Relaxed structures: Zn3Co on amorphous HfO2

The learned potential PET-MAD made the oxide and the electrode by melting and quenching. DFT then relaxed the atoms toward forces of 0.1 eV/Å.

A periodic stack of oxide and electrode (Co22Hf42O84Zn64), relaxed in r2SCAN:
212
Lattice="10.5 0 0 0 10.5 0 0 0 26.4444" pbc="T T T"
Hf 5.887 3.42 0.143
Hf 2.144 4.201 0.223
Hf 0.878 0.941 0.259
O 7.656 4.748 0.636
Hf 7.616 0.6 0.723
Hf 10.181 8.102 0.665
O 9.476 1.498 0.932
O 5.759 1.582 1.146
O 10.371 4.35 1.166
O 1.042 9.609 1.178
O 8.818 9.418 1.353
O 1.272 7.189 1.632
O 6.643 6.817 1.829
O 3.772 9.036 1.851
O 6.48 9.673 1.892
O 5.454 4.19 2.03
O 1.248 1.941 2.058
O 2.275 4.871 2.051
O 9.356 6.939 2.142
O 7.673 2.809 2.42
Hf 9.693 2.752 2.644
Hf 7.258 4.981 2.737
Hf 0.575 5.603 2.788
Hf 7.829 8.22 2.782
Hf 2.027 8.66 2.837
O 3.872 0.966 3.028
Hf 5.428 2.452 3.073
Hf 5.084 9.854 3.301
O 9.197 4.622 3.534
Hf 2.17 1.829 3.811
O 1.286 10.28 3.806
O 0.92 3.557 4.048
O 9.232 1.482 4.138
O 6.262 0.953 4.188
O 1.139 7.252 4.213
O 7.577 6.404 4.268
O 3.639 8.718 4.334
O 9.011 9.024 4.316
O 3.86 3.003 4.373
O 6.373 8.666 4.362
O 6.505 3.728 4.547
Hf 10.253 0.018 5.117
O 4.647 5.777 5.332
Hf 7.513 1.971 5.503
O 1.113 1.541 5.621
Hf 8.572 5.345 5.646
Hf 4.329 7.59 5.818
O 0.118 5.404 5.897
Hf 7.692 8.742 5.932
Hf 4.651 3.918 5.978
O 8.995 3.314 6.055
Hf 0.704 3.467 6.164
Hf 0.683 7.364 6.194
O 8.225 0.163 6.269
O 8.971 7.244 6.429
O 2.68 3.727 6.64
O 0.316 9.293 6.611
O 5.964 2.456 6.76
O 2.604 7.404 6.782
O 5.881 8.363 6.862
Zn 6.868 5.436 8.053
Zn 6.186 2.919 8.675
Zn 2.736 3.437 8.655
Zn 5.663 7.684 8.685
Zn 4.53 5.295 8.844
Zn 0.467 9.504 8.765
Zn 0.228 2.395 8.892
Zn 2.408 7.184 8.911
Zn 8.683 4.193 9.051
Zn 0.59 4.785 9.278
Zn 2.057 0.84 9.516
Zn 8.32 1.428 9.477
Zn 10.343 7.1 9.53
Zn 7.862 7.091 9.89
Zn 3.541 9.332 9.964
Zn 8.941 9.275 10.281
Co 10.328 0.683 10.491
Co 4.321 7.135 10.454
Zn 2.657 5.311 10.618
Zn 6.386 9.097 10.597
Zn 4.472 3.314 10.672
Co 7.196 3.118 10.782
Zn 6.211 5.403 10.848
Co 1.843 2.931 10.861
Zn 9.846 3.13 11.196
Co 8.588 5.246 11.319
Zn 5.86 1.131 11.4
Zn 1.309 9.54 11.55
Zn 3.168 1.029 11.68
Zn 0.426 5.526 11.694
Zn 8.385 1.271 12.056
Co 4.652 9.602 12.102
Co 4.281 5.402 12.332
Zn 8.511 7.598 12.394
Zn 3.028 7.689 12.364
Zn 5.679 7.429 12.47
Co 9.666 9.747 12.627
Zn 0.602 1.318 12.729
Zn 5.843 3.522 12.876
Zn 3.234 3.257 12.982
Co 8.389 3.557 13.148
Co 7.14 5.655 13.206
Zn 6.946 9.802 13.191
Co 2.177 5.585 13.27
Zn 0.507 7.678 13.338
Co 2.743 9.815 13.549
Co 4.542 0.948 13.631
Zn 0.611 3.675 13.603
Co 9.419 5.648 13.557
Co 8.858 0.499 14.332
Zn 6.819 1.754 14.352
Zn 4.809 5.986 14.602
Zn 4.793 9.014 14.557
Zn 6.896 7.638 14.721
Co 8.992 8.742 14.685
Zn 2.381 1.54 14.768
Zn 0.685 9.962 14.774
Zn 2.584 7.421 14.931
Co 10.422 1.77 15.133
Co 4.621 2.791 15.074
Zn 6.773 4.31 15.159
Zn 2.734 4.392 15.302
Zn 0.619 5.81 15.324
Zn 9.361 3.926 15.419
Co 7.087 10.15 15.739
Co 8.569 6.181 15.762
Zn 4.549 0.448 16.099
Zn 0.203 8.109 16.381
Zn 8.383 1.926 16.51
Co 9.428 10.278 16.562
Zn 2.854 9.089 16.703
Zn 0.831 3.212 16.851
Zn 4.737 4.561 16.854
Zn 6.356 6.481 16.897
Zn 1.364 0.57 17.017
Zn 6.047 2.269 16.962
Zn 8.144 8.25 17.063
Zn 5.485 8.819 17.149
Zn 3.405 2.383 17.167
Zn 3.788 6.804 17.216
Zn 7.76 4.347 17.44
Zn 9.918 5.91 17.603
Zn 7.559 0.152 18.193
Zn 2.599 4.556 18.237
Zn 10.034 1.395 18.449
Co 1.73 2.333 18.888
O 6.93 4.927 19.131
O 0.145 5.766 19.351
Hf 6.595 6.721 20.126
O 7.185 0.523 20.151
O 2.571 1.335 20.2
O 8.968 3.256 20.187
O 4.636 6.558 20.265
Hf 0.317 3.951 20.389
Hf 1.592 10.062 20.38
Hf 7.048 3.454 20.547
O 8.487 7.484 20.532
O 1.848 8.003 20.487
O 10.123 9.434 20.483
O 5.167 2.455 20.611
O 3.73 9.652 20.64
Hf 10.47 7.212 20.78
O 6.237 8.699 20.847
Hf 5.314 0.353 21.124
O 2.326 4.593 21.328
Hf 8.169 9.487 21.346
Hf 3.172 2.752 21.443
Hf 3.718 7.782 21.402
O 6.8 5.305 21.594
O 0.812 2.524 21.802
O 0.039 5.478 21.98
O 1.464 10.258 22.402
O 7.173 3.035 22.542
O 8.976 0.555 22.577
O 4.07 1.239 22.596
O 6.531 0.06 22.728
O 10.476 7.889 22.748
O 4.344 5.298 23.139
O 2.453 7.053 23.053
O 4.61 8.392 23.15
Hf 0.162 1.284 23.186
O 8.057 8.409 23.151
Hf 1.772 5.044 23.262
Hf 6.253 4.756 23.48
O 2.612 3.119 23.553
Hf 7.538 1.59 23.924
Hf 1.362 8.789 23.907
O 6.318 6.817 24.108
Hf 9.297 6.813 24.059
Hf 6.355 8.973 24.114
O 9.385 2.459 24.214
O 5.651 2.83 24.476
Hf 4.127 6.771 24.534
Hf 3.885 1.822 24.579
O 0.041 5.119 24.604
O 8.03 5.078 24.578
O 0.516 0.015 24.833
O 5.017 0.09 24.954
O 2.594 5.529 25.246
O 0.281 7.723 25.202
O 2.873 8.43 25.263
O 7.554 10.397 25.302
Hf 9.374 3.835 25.75
O 5.347 5.222 25.67
O 0.883 2.811 25.827
O 8.49 7.46 25.83
O 7.616 2.444 25.904
O 5.402 8.104 25.916
O 2.816 0.722 26.035
O 3.787 3.125 26.321
Hf 6.823 6.477 26.27
Hf 3.985 9.59 26.357

A periodic stack of oxide and electrode (Co22Hf42O84Zn64), relaxed in r2SCAN:
212
Lattice="10.5 0 0 0 10.5 0 0 0 26.7582" pbc="T T T"
O 3.878 3.546 0.039
Hf 3.238 1.562 0.126
O 10.084 10.345 0.059
O 1.952 5.626 0.327
Hf 6.898 2.459 0.578
O 8.873 3.011 0.557
Hf 6.252 6.619 0.693
Hf 5.693 9.999 0.74
O 1.834 8.155 0.786
O 4.656 8.23 0.919
O 7.243 8.526 0.992
O 4.461 5.781 1.097
O 5.083 1.476 1.167
O 9.931 7.866 1.248
O 10.225 4.988 1.34
O 2.635 0.185 1.527
Hf 0.321 3.073 1.566
Hf 0.621 9.644 1.636
O 7.817 5.853 1.796
Hf 0.918 6.524 1.946
O 2.395 2.759 1.98
O 6.109 3.72 2.103
Hf 4.14 4.013 2.144
O 0.286 1.197 2.335
O 7.541 1.717 2.662
Hf 8.367 7.814 2.728
O 9.222 9.73 2.731
O 5.771 9.991 2.719
O 2.745 7.153 2.967
O 6.112 7.382 3.242
Hf 4.399 8.445 3.229
Hf 2.53 1.052 3.411
Hf 7.704 4.097 3.363
O 1.446 4.921 3.469
O 10.01 6.854 3.547
O 9.609 3.198 3.605
O 1.43 9.665 3.635
Hf 9.195 0.943 3.737
O 4.164 2.374 3.732
O 4.354 4.955 3.913
Hf 5.912 1.167 3.963
O 4.017 10.283 4.328
O 7.81 5.643 4.566
O 6.513 3.168 4.657
Hf 2.815 6.142 4.737
O 8.161 8.214 4.689
O 1.331 1.86 4.758
O 7.511 0.535 5
Hf 0.847 3.74 4.991
O 4.229 7.555 5.072
O 9.86 0.019 5.441
Hf 6.303 6.926 5.402
O 1.235 7.163 5.478
Hf 4.691 3.602 5.551
Hf 9.54 6.622 5.58
Hf 0.977 9.219 5.568
O 2.654 4.292 5.767
O 6.075 9.038 6.032
O 4.98 1.524 6.077
O 10.115 4.764 6.173
O 5.503 5.262 6.298
Hf 8.162 9.487 6.264
O 2.501 9.83 6.54
Hf 4.45 10.151 6.525
O 9.942 8.373 6.699
O 7.836 7.042 6.754
Zn 9.975 4.199 8.259
Zn 5.817 5.371 8.511
Zn 7.908 7.01 8.73
Zn 5.46 7.894 8.851
Zn 10.128 8.485 8.866
Zn 2.898 1.598 9.129
Zn 0.475 1.991 9.068
Zn 7.73 9.644 9.126
Zn 8.602 2.235 9.196
Zn 4.065 3.723 9.338
Zn 3.762 9.523 9.346
Zn 1.35 10.137 9.322
Zn 1.694 4.281 9.386
Zn 3.55 6.252 9.367
Zn 6.323 3.153 9.845
Zn 8.124 4.747 9.811
Zn 10.388 6.068 9.981
Co 9.64 0.165 10.113
Zn 1.855 7.991 10.412
Zn 4.707 1.43 10.744
Zn 7.292 1.056 10.844
Zn 5.921 9.29 10.8
Zn 6.56 6.655 10.94
Zn 8.801 8.011 10.9
Zn 1.512 1.006 11.41
Co 4.213 7.431 11.442
Zn 2.22 5.826 11.539
Zn 2.693 3.209 11.596
Zn 4.742 5.022 11.598
Co 8.685 5.795 11.934
Zn 3.535 9.766 11.873
Zn 0.098 9.33 12.037
Zn 9.673 1.449 12.114
Zn 7.973 3.556 12.162
Zn 0.194 4.216 12.224
Co 8.014 9.792 12.308
Co 0.124 6.86 12.402
Co 5.758 0.271 12.654
Zn 5.538 2.864 12.804
Co 2.22 8.042 12.931
Co 3.492 1.379 13.104
Zn 6.05 8.221 13.07
Co 7.61 1.434 13.401
Co 1.258 2.265 13.472
Zn 6.838 5.754 13.488
Co 8.647 7.772 13.486
Zn 4.046 6.572 13.758
Zn 1.694 10.224 13.985
Co 9.467 2.854 14.052
Zn 3.313 3.648 14.134
Zn 1.533 5.998 14.113
Zn 9.434 5.387 14.281
Co 0.32 8.174 14.28
Zn 4.268 9.756 14.364
Zn 9.351 10.099 14.419
Co 6.966 9.955 14.547
Co 7.214 3.539 14.586
Zn 5.506 1.481 14.888
Co 2.849 1.409 15.367
Zn 1.08 3.853 15.397
Zn 0.273 1.473 15.537
Zn 5.343 4.989 15.467
Zn 6.934 7.701 15.52
Co 8.082 1.41 15.592
Co 3.072 5.478 15.771
Co 9.312 7.546 15.914
Zn 7.789 5.437 16.189
Co 9.144 3.409 16.301
Zn 4.377 7.438 16.3
Zn 1.594 7.337 16.353
Co 5.605 9.539 16.412
Zn 0.456 9.54 16.532
Zn 3.049 9.553 16.632
Zn 3.71 3.337 16.69
Co 8.365 9.51 16.691
Zn 6.485 2.997 16.802
Zn 10.234 5.531 16.92
Zn 4.504 1.052 17.249
Zn 9.479 0.981 17.64
Zn 1.877 1.153 17.597
Zn 6.896 0.672 17.662
Zn 2.087 5.004 17.792
Zn 0.374 3.128 17.933
Zn 9.764 7.819 18.244
Zn 6.789 8.603 18.277
Zn 8.284 3.755 18.417
O 2.844 0.758 19.739
O 7.556 4.522 20.044
O 10.263 6.842 20.046
O 7.369 7.861 20.081
Hf 1.413 2.013 20.399
O 5.683 9.998 20.582
O 1.901 3.883 20.841
Hf 8.371 6.26 20.789
O 10.14 1.664 21.027
Hf 4.21 0.639 21.195
O 4.843 2.658 21.237
Hf 1.165 5.772 21.25
Hf 6.516 3.805 21.692
Hf 7.016 9.089 21.682
O 9.832 5.162 21.834
O 3.248 5.774 21.842
O 9.099 9.729 21.776
O 2.534 1.685 22.194
O 6.959 5.667 22.204
O 3.273 9.277 22.199
Hf 3.242 3.621 22.521
O 1.317 7.378 22.509
O 7.085 0.496 22.631
Hf 9.043 1.109 22.575
O 8.084 2.981 22.555
O 8.466 7.524 22.629
O 5.63 7.851 22.778
Hf 3.601 7.429 22.929
Hf 10.294 8.582 23.017
O 5.156 4.234 23.248
O 4.704 0.615 23.333
O 1.355 4.496 23.324
Hf 9.636 4.196 23.536
O 0.817 10.289 23.584
O 10.224 2.334 23.882
Hf 3.034 10.265 24.019
Hf 7.075 6.838 24.054
Hf 6.371 0.518 24.546
O 3.238 3.058 24.518
O 8.043 5.009 24.473
O 8.811 0.296 24.574
O 3.204 8.356 24.744
O 6.947 8.958 24.814
O 3.272 5.744 24.868
O 9.905 8.214 24.866
Hf 0.186 0.946 25.239
Hf 5.072 4.264 25.242
O 6.183 2.426 25.327
Hf 1.854 4.375 25.363
O 10.358 4.816 25.376
O 5.541 6.42 25.444
O 2.09 0.463 25.639
O 4.575 0.11 25.808
O 8.001 6.918 26.068
Hf 8.589 9.027 26.102
O 1.1 2.599 26.471
Hf 3.255 7.121 26.522
O 7.249 0.433 26.636
O 6.709 4.501 26.62
Hf 8.746 5.082 26.581

A periodic stack of oxide and electrode (Co22Hf42O84Zn64), relaxed in r2SCAN:
212
Lattice="10.5 0 0 0 10.5 0 0 0 26.8543" pbc="T T T"
Hf 1.223 0.304 0.206
O 0.671 8.872 0.192
O 9.424 0.361 0.469
Hf 4.92 5.548 0.541
O 3.097 7.237 0.62
O 9.343 7.181 0.575
O 7.425 9.001 0.601
Hf 7.955 3.613 0.661
O 7.153 5.423 0.812
O 5.507 1.19 1.128
Hf 3.908 2.72 1.093
Hf 1.003 7.131 1.155
O 9.875 3.273 1.566
Hf 7.581 7.287 1.641
O 2.599 9.868 1.628
O 1.98 3.336 1.726
O 5.539 7.171 1.743
Hf 4.194 8.7 1.939
O 0.824 0.9 2.124
O 4.471 4.526 2.175
O 7.555 2.498 2.272
Hf 9.311 1.21 2.381
O 0.395 5.717 2.531
O 0.644 8.176 2.935
O 7.762 0.106 3.067
Hf 6.053 1.306 3.129
O 4.137 2.192 3.085
O 8.52 8.076 3.166
O 5.046 9.969 3.208
Hf 0.745 3.815 3.375
Hf 1.494 9.907 3.385
O 7.511 5.649 3.754
O 3.249 8.181 3.765
O 9.584 2.509 3.987
Hf 4.261 4.03 4.153
O 2.433 4.884 4.248
Hf 9.978 6.823 4.158
O 10.129 10.477 4.15
O 6.202 3.005 4.473
O 9.944 4.86 4.728
Hf 8.123 3.871 4.754
Hf 7.945 9.384 4.757
O 1.396 2.454 4.894
O 2.603 0.049 4.956
O 4.81 5.834 4.968
O 6.33 0.464 5.152
O 6.191 8.425 5.202
Hf 2.902 6.743 5.251
Hf 4.509 9.617 5.254
Hf 6.768 6.455 5.412
O 0.939 7.174 5.464
O 8.575 7.506 5.551
Hf 9.938 1.36 5.71
O 4.137 3.01 5.982
O 8.203 2.33 6.159
Hf 2.614 1.645 6.26
O 7.294 4.81 6.31
O 8.853 10.241 6.325
Hf 5.94 1.985 6.413
O 3.666 8.214 6.416
O 4.4 0.596 6.685
O 0.835 1.28 7.172
Zn 0.567 6.578 7.426
Zn 2.671 5.391 8.048
Zn 8.42 10.421 8.182
Zn 2.76 7.996 8.268
Zn 8.903 6.504 8.757
Zn 0.168 1.016 9.005
Zn 6.829 1.666 9.293
Zn 4.35 1.912 9.297
Zn 4.802 6.902 9.327
Zn 4.394 4.365 9.506
Zn 0.316 5.003 9.473
Zn 6.945 9.21 9.755
Zn 2.121 3.112 9.94
Zn 6.933 4.456 9.869
Zn 2.482 0.454 9.989
Co 7.044 6.838 10.177
Zn 8.99 3.002 10.284
Co 8.871 0.398 10.371
Zn 0.502 9.423 10.523
Zn 2.688 5.933 10.675
Zn 3.038 8.667 10.704
Zn 5.082 0.061 10.958
Co 8.873 5.412 10.971
Zn 8.902 8.195 10.985
Co 5.425 3.014 11.236
Zn 0.448 1.741 11.377
Co 5.279 5.669 11.387
Zn 0.475 6.893 11.434
Co 5.427 8.142 11.387
Co 0.915 4.504 11.743
Zn 7.312 1.513 11.839
Zn 3.421 1.617 12.088
Zn 3.416 4.165 12.243
Co 7.166 9.534 12.235
Co 7.185 6.846 12.438
Zn 7.126 4.357 12.528
Co 3.657 7.154 12.546
Zn 9.474 10.419 12.67
Zn 9.548 3.332 12.851
Co 3.851 9.571 13.025
Zn 1.58 8.487 13.117
Co 1.499 2.862 13.317
Zn 9.441 5.795 13.294
Co 5.623 0.505 13.37
Co 1.999 5.905 13.415
Zn 1.397 0.463 13.454
Co 5.235 2.892 13.518
Zn 8.694 8.207 13.71
Co 5.751 8.318 13.717
Zn 5.106 5.606 13.787
Zn 7.523 2.337 14.236
Co 3.56 1.295 14.413
Zn 3.276 3.792 14.725
Zn 7.524 10.241 14.734
Zn 9.93 1.625 14.753
Zn 0.537 4.462 14.942
Zn 7.278 6.306 14.855
Zn 3.655 7.639 14.906
Co 10.32 9.557 14.878
Zn 0.513 7.186 14.965
Co 4.712 9.86 15.227
Co 5.641 1.464 15.489
Zn 2.223 9.83 15.515
Zn 8.589 4.258 15.61
Zn 6.004 3.949 15.729
Zn 1.662 2.138 15.881
Zn 2.45 5.8 16.025
Co 6.106 8.106 16.037
Zn 8.468 8.306 16.314
Co 7.74 1.973 16.702
Zn 4.938 6.087 16.693
Zn 9.354 0.195 16.802
Zn 3.683 0.998 16.88
Zn 9.953 5.958 17.114
Zn 0.268 8.587 17.081
Zn 6.488 10.248 17.06
Zn 9.979 2.73 17.172
Zn 3.752 3.789 17.268
Zn 4.154 8.625 17.327
Zn 7.335 6.388 17.457
Zn 1.311 4.205 17.569
Zn 5.643 2.298 17.814
Zn 7.621 4.059 18.033
Zn 2.014 7.178 18.051
Zn 2.099 9.912 18.083
Zn 8.061 1.418 18.88
O 1.553 10.421 19.939
O 3.917 4.748 19.991
O 1.583 6.742 20.041
O 4.356 1.411 20.316
Hf 2.052 4.787 20.277
O 9.339 8.194 20.448
Hf 0.932 8.578 20.631
O 7.927 0.921 20.731
O 1.631 2.816 20.902
O 5.09 7.396 21.031
Hf 5.43 5.407 21.052
Hf 2.613 1.057 21.198
O 6.439 3.464 21.215
Hf 5.992 1.413 21.491
O 9.801 4.432 21.503
Hf 8.425 9.543 21.621
O 6.305 9.864 21.729
Hf 9.319 6.479 21.841
O 7.321 5.725 21.914
O 2.506 9.183 22
Hf 4.599 8.915 22.135
O 0.515 7.388 22.341
O 10.296 9.836 22.302
O 2.143 4.879 22.375
Hf 7.99 3.798 22.593
O 4.221 0.601 22.673
Hf 0.781 3.358 22.782
O 7.987 7.934 22.77
O 4.782 5.513 22.919
O 1.815 1.582 23.13
O 6.903 2.075 23.271
O 9.496 2.557 23.488
O 9.214 5.504 23.623
Hf 6.576 6.635 23.828
Hf 0.982 8.836 23.77
O 5.149 8.253 23.911
O 4.075 3.145 24.25
O 6.929 4.533 24.236
Hf 3.135 5.12 24.22
O 2.419 7.08 24.408
Hf 3.313 1.194 24.482
O 1.421 3.999 24.619
Hf 5.948 2.89 24.897
O 10.168 7.787 24.852
O 2.651 9.724 24.902
O 0.044 10.3 25.03
O 5.236 0.939 25.146
Hf 9.27 1.429 25.165
O 7.946 10.264 25.152
O 4.837 6.244 25.436
O 7.649 7.078 25.421
Hf 9.388 6.002 25.527
Hf 3.776 8.056 25.523
O 0.445 2.003 26.126
O 9.307 4.053 26.064
O 7.533 2.069 26.164
Hf 9.185 8.999 26.229
Hf 6.37 0.054 26.549
O 0.728 5.781 26.54
O 2.902 1.523 26.55
O 3.172 4.433 26.583
O 5.602 3.611 26.831
Hf 1.065 3.813 26.769
O 4.834 9.231 26.826

A periodic stack of oxide and electrode (Co22Hf42O84Zn64), relaxed in r2SCAN:
212
Lattice="10.5 0 0 0 10.5 0 0 0 26.0194" pbc="T T T"
Hf 3.351 8.915 0.047
Hf 8.31 9.371 0.203
O 2.09 0.155 0.465
O 9.898 8.076 0.522
Hf 5.62 6.434 0.558
O 4.616 10.285 0.919
O 1.669 5.338 1.114
O 7.113 0.483 1.226
O 1.973 2.724 1.158
O 1.86 7.873 1.222
O 6.86 8.24 1.191
O 7.19 5.363 1.307
O 4.563 2.326 1.423
O 9.649 4.829 1.538
O 10.094 2.075 1.586
O 4.33 7.715 1.64
O 4.232 5.078 1.743
O 9.276 9.985 1.998
Hf 2.939 0.95 2.205
Hf 0.627 3.757 2.423
Hf 0.149 8.54 2.497
Hf 5.888 9.492 2.501
Hf 8.492 1.299 2.643
Hf 2.893 6.48 2.574
O 7.222 2.953 2.655
Hf 5.353 3.648 2.827
O 1.522 10.089 2.903
Hf 8.174 5.345 3.198
O 9.153 7.132 3.234
O 4.269 10.476 3.445
O 6.108 5.34 3.597
O 1.279 7.154 3.633
O 1.925 1.952 3.745
O 2.039 4.649 3.672
O 7.18 0.062 3.764
O 9.518 3.903 3.892
O 5.694 8.351 4.143
O 3.683 6.586 4.436
O 4.537 3.076 4.533
O 10.183 9.215 4.499
O 9.373 1.238 4.58
Hf 0.988 0.225 4.779
O 7.755 6.207 5.146
Hf 5.603 6.488 5.285
Hf 9.138 7.663 5.293
Hf 1.728 6.04 5.362
Hf 4.452 9.583 5.384
Hf 2.479 3.143 5.489
O 2.52 9.861 5.615
Hf 7.652 0.356 5.706
Hf 9.7 2.997 5.805
O 0.689 4.314 5.758
O 5.67 0.555 6.018
O 7.548 2.479 5.951
O 0.877 1.84 6.121
O 7.925 8.93 6.239
O 0.166 6.935 6.279
Hf 5.558 2.854 6.423
O 3.017 4.912 6.412
O 5.715 4.852 6.537
O 4.873 7.97 6.54
O 3.633 2.249 6.837
Zn 0.254 6.228 8.291
Zn 7.345 8.381 8.271
Zn 7.991 2.211 8.434
Zn 0.068 1.612 8.466
Zn 2.663 5.208 8.458
Zn 5.637 5.171 8.538
Zn 9.653 3.994 8.625
Zn 4.663 8.252 8.55
Zn 8.707 10.386 8.707
Zn 3.226 2.034 8.82
Zn 6.147 0.105 9.034
Zn 8.195 5.977 8.986
Zn 0.567 9.709 9.135
Zn 5.771 2.678 9.292
Zn 2.025 7.691 9.335
Zn 3.048 10.026 9.275
Zn 1.404 3.445 9.72
Co 6.343 7.114 9.981
Zn 9.826 7.767 10.014
Co 3.982 3.973 10.227
Zn 4.051 6.48 10.23
Co 1.4 1.076 10.41
Co 4.486 1.007 10.632
Zn 7.997 3.709 10.651
Co 5.972 5.071 10.92
Zn 10.255 5.259 10.866
Zn 7.848 8.933 10.999
Zn 5.152 9.141 11.021
Zn 9.495 0.461 11.078
Zn 2.197 5.219 11.307
Zn 7.017 0.788 11.41
Zn 10.232 2.811 11.576
Zn 8.057 6.343 11.595
Co 0.552 9.134 11.618
Zn 2.817 2.447 11.785
Zn 5.657 2.757 11.785
Zn 2.809 10.125 11.818
Zn 2.451 7.633 11.904
Zn 5.595 7.013 12.459
Zn 0.88 0.78 12.809
Zn 4.118 4.443 12.793
Co 8.001 2.569 12.896
Co 6.812 4.616 12.886
Zn 10.226 7.104 12.863
Co 9.233 4.75 13.112
Zn 4.561 0.815 13.213
Zn 6.551 9.449 13.272
Zn 9.33 9.621 13.411
Co 4.064 8.873 13.495
Zn 1.185 4.773 13.717
Zn 3.431 6.558 14.008
Zn 1.432 8.704 13.996
Zn 10.015 2.624 14.182
Zn 2.116 2.365 14.338
Zn 5.978 2.639 14.326
Zn 7.843 6.635 14.31
Co 8.034 0.926 14.472
Co 5.604 5.261 14.592
Co 2.774 0.048 14.804
Co 5.586 7.578 14.822
Co 0.32 0.482 15.094
Zn 7.935 3.995 15.114
Co 3.216 4.388 15.115
Co 9.917 8.028 15.286
Co 5.234 10.068 15.297
Zn 9.88 5.63 15.498
Zn 7.524 9.082 15.484
Co 4.147 1.778 15.583
Co 3.506 8.411 15.679
Co 0.808 3.768 15.984
Zn 1.683 6.423 15.969
Zn 6.496 1.306 16.446
Zn 9.163 1.901 16.449
Co 4.152 6.168 16.376
Zn 5.121 3.796 16.531
Zn 1.36 9.197 16.537
Zn 9.484 9.895 16.744
Zn 1.818 1.654 16.764
Zn 6.496 5.85 16.979
Zn 8.468 7.312 17.052
Zn 5.575 8.259 17.083
Zn 3.653 10.473 17.142
Zn 2.65 4.249 17.488
Zn 7.419 3.456 17.689
Zn 3.183 7.629 17.94
Zn 10.298 3.474 18.043
O 0.394 7.185 19.299
O 2.891 3.455 19.432
Hf 0.955 9.072 19.398
O 2.99 8.769 19.61
O 4.809 0.625 19.668
Hf 2.952 1.538 19.916
O 9.684 3.022 19.902
O 1.107 0.691 19.972
O 6.811 3.437 20.046
O 6.38 8.384 19.998
O 9.596 9.605 20.103
O 7.836 0.818 20.264
O 8.497 5.786 20.31
O 4.646 5.802 20.432
Hf 6.482 6.396 20.55
Hf 4.612 9.287 20.631
Hf 9.79 1.171 20.763
Hf 6.136 1.734 20.851
Hf 10.496 6.64 21.11
Hf 8.383 3.962 21.21
Hf 3.305 4.507 21.153
Hf 7.949 9.328 21.258
O 4.268 2.461 21.452
O 1.145 8.331 21.578
O 3.119 0.176 21.68
O 1.495 5.337 21.677
O 6.065 10.278 21.955
O 1.894 2.82 22.069
O 9.136 7.799 22.098
O 6.899 5.199 22.291
O 6.653 7.684 22.337
O 9.641 2.553 22.389
O 4.105 8.393 22.386
O 8.86 0.158 22.515
O 7.004 2.593 22.633
O 9.596 5.171 22.569
O 4.124 4.569 22.938
Hf 2.275 9.177 22.96
Hf 3.131 1.623 23.222
Hf 0.682 3.96 23.221
Hf 8.13 6.616 23.454
Hf 5.732 9.012 23.714
O 1.473 0.433 23.778
Hf 5.775 4.08 23.801
Hf 8.435 1.587 23.908
O 3.944 10.103 24.319
O 4.673 2.322 24.444
O 6.777 0.173 24.638
O 1.997 2.736 24.649
O 1.633 5.203 24.624
O 7.659 8.259 24.575
O 1.912 8.072 24.667
O 9.833 3.081 24.85
O 7.011 5.469 24.812
O 9.511 5.975 25.005
O 4.896 7.798 25.157
O 9.465 0.44 25.308
O 7.182 2.818 25.375
O 4.687 4.921 25.416
Hf 0.718 1.431 25.734
Hf 0.778 6.757 25.765
Hf 2.897 4.159 25.917
Hf 8.489 4.468 25.944
Hf 5.701 1.345 25.954
